Relaxed crystal structures

Zr2CoGa8 (P4/mmm), relaxed in r2SCAN:
{"group": "P4/mmm", "cell": {"a": 4.098, "c": 10.668}, "sites": [["Zr", "2g", 0, 0, 0.3107], ["Co", "1a", 0, 0, 0], ["Ga", "2e", 0, 0.5, 0.5], ["Ga", "2h", 0.5, 0.5, 0.3068], ["Ga", "4i", 0, 0.5, 0.12]]}

Co5Ga6 (Immm), relaxed in r2SCAN:
{"group": "Immm", "cell": {"a": 4.039, "b": 5.594, "c": 12.073}, "sites": [["Co", "2a", 0, 0, 0], ["Co", "4i", 0, 0, 0.3277], ["Co", "4j", 0.5, 0, 0.1626], ["Ga", "4h", 0, 0.2353, 0.5], ["Ga", "8l", 0, 0.2575, 0.1623]]}

Nb2CoGa3 (P63/mmc), relaxed in r2SCAN:
{"group": "P6_3/mmc", "cell": {"a": 5.056, "c": 7.892}, "sites": [["Nb", "4f", "1/3", "2/3", 0.0673], ["Co", "2a", 0, 0, 0], ["Ga", "6h", 0.8316, 0.6632, 0.25]]}

YCo2Ga3 (Cmcm), relaxed in r2SCAN:
{"group": "Cmcm", "cell": {"a": 9.203, "b": 7.694, "c": 5.293}, "sites": [["Y", "4c", 0, 0.1483, 0.25], ["Co", "8e", 0.2831, 0, 0], ["Ga", "4c", 0, 0.5323, 0.25], ["Ga", "8g", 0.1804, 0.7802, 0.25]]}

ScCoGa3 (Pm-3m), relaxed in r2SCAN:
{"group": "Pm-3m", "cell": {"a": 6.088}, "sites": [["Sc", "3c", 0, 0.5, 0.5], ["Co", "3d", 0.5, 0, 0], ["Ga", "1b", 0.5, 0.5, 0.5], ["Ga", "8g", 0.2149, 0.2149, 0.2149]]}

ScCoGa3 (Pnma), relaxed in r2SCAN:
{"group": "Pnma", "cell": {"a": 7.969, "b": 3.941, "c": 10.102}, "sites": [["Sc", "4c", 0.7083, 0.25, 0.9808], ["Co", "4c", 0.1135, 0.25, 0.8522], ["Ga", "4c", 0.0533, 0.25, 0.0849], ["Ga", "4c", 0.8477, 0.25, 0.2839], ["Ga", "4c", 0.8986, 0.25, 0.6948]]}

Sc2CoGa8 (P4/mmm), relaxed in r2SCAN:
{"group": "P4/mmm", "cell": {"a": 4.086, "c": 10.644}, "sites": [["Sc", "2g", 0, 0, 0.3089], ["Co", "1a", 0, 0, 0], ["Ga", "2e", 0, 0.5, 0.5], ["Ga", "2h", 0.5, 0.5, 0.3054], ["Ga", "4i", 0, 0.5, 0.1214]]}

CoGa (Pm-3m), relaxed in PBEsol:
{"group": "Pm-3m", "cell": {"a": 2.84}, "sites": [["Co", "1a", 0, 0, 0], ["Ga", "1b", 0.5, 0.5, 0.5]]}
